Relaxed structures: Al0.4375Ga0.5625P/Al0.3125Ga0.6875P on AlP(001)

Each layer is strained to the substrate's lattice, and an alloy is one quasirandom cell.

A superlattice of the two layers (Al19Ga29P48), relaxed in r2SCAN:
96
Lattice="7.7259 0 0 0 7.7259 0 0 0 32.5927" pbc="T T T"
Al 0.002 3.864 0.685
Ga 3.863 3.865 0.687
Al 0.002 7.725 0.684
Ga 3.862 7.724 0.688
P 5.795 0 2.043
P 1.933 3.864 2.044
P 5.794 3.863 2.041
P 1.931 7.725 2.046
Al 1.933 1.933 3.402
Ga 5.79 1.933 3.402
Ga 1.934 5.793 3.403
Ga 5.791 5.793 3.401
P 3.863 1.932 4.761
P 7.724 1.931 4.758
P 3.863 5.794 4.759
P 7.725 5.795 4.757
Al 7.724 -0.001 6.117
Ga 3.866 3.865 6.116
Ga 7.723 3.865 6.115
Ga 3.866 7.724 6.115
P 1.933 0 7.475
P 5.794 -0.001 7.477
P 1.933 3.863 7.475
P 5.793 3.862 7.477
Al 1.933 1.931 8.834
Al 5.792 1.931 8.838
Al 1.932 5.795 8.832
Ga 5.79 5.793 8.834
P 0 1.931 10.195
P 3.863 1.933 10.196
P 3.862 5.793 10.194
P 7.724 5.794 10.192
Al 0 3.865 11.552
Ga 3.866 3.865 11.557
Al 0 7.724 11.554
Ga 3.866 7.724 11.556
P 1.933 -0.001 12.912
P 5.794 -0.001 12.915
P 1.931 3.863 12.911
P 5.795 3.863 12.913
Al 1.934 1.933 14.271
Ga 5.788 1.933 14.273
Ga 1.935 5.793 14.27
Ga 5.79 5.793 14.273
P 0 1.931 15.629
P 3.861 1.931 15.635
P 0.001 5.795 15.629
P 3.861 5.796 15.634
Al 3.864 0 16.994
Ga 3.863 3.866 16.991
Al 7.724 3.864 16.986
Al 7.725 7.725 16.989
P 1.931 0 18.347
P 1.93 3.863 18.347
P 5.795 3.863 18.348
P 5.796 7.724 18.349
Ga 1.933 1.933 19.709
Al 5.793 1.931 19.706
Ga 1.933 5.794 19.707
Ga 5.794 5.793 19.707
P 0 1.933 21.062
P 3.864 1.932 21.063
P 0 5.794 21.061
P 3.864 5.794 21.062
Ga 0.002 3.865 22.418
Ga 3.862 3.865 22.418
Ga 0.002 7.724 22.418
Ga 3.862 7.724 22.417
P 1.933 -0.001 23.774
P 5.794 -0.001 23.772
P 1.932 3.863 23.773
P 5.795 3.863 23.771
Al 1.931 1.933 25.129
Ga 5.793 1.933 25.127
Ga 1.932 5.793 25.126
Ga 5.794 5.793 25.128
P 0 1.931 26.489
P 3.863 1.931 26.488
P 0.002 5.795 26.487
P 3.862 5.796 26.486
Al 3.865 0 27.847
Ga 3.864 3.866 27.844
Al 7.724 3.865 27.843
Al 7.725 7.725 27.846
P 1.933 0 29.202
P 1.932 3.863 29.202
P 5.793 3.863 29.203
P 5.794 7.725 29.204
Ga 1.936 1.932 30.564
Al 5.794 1.931 30.562
Ga 1.934 5.794 30.563
Ga 5.792 5.793 30.563
P 0 1.933 31.921
P 3.864 1.931 31.923
P -0.001 5.793 31.92
P 3.864 5.794 31.922
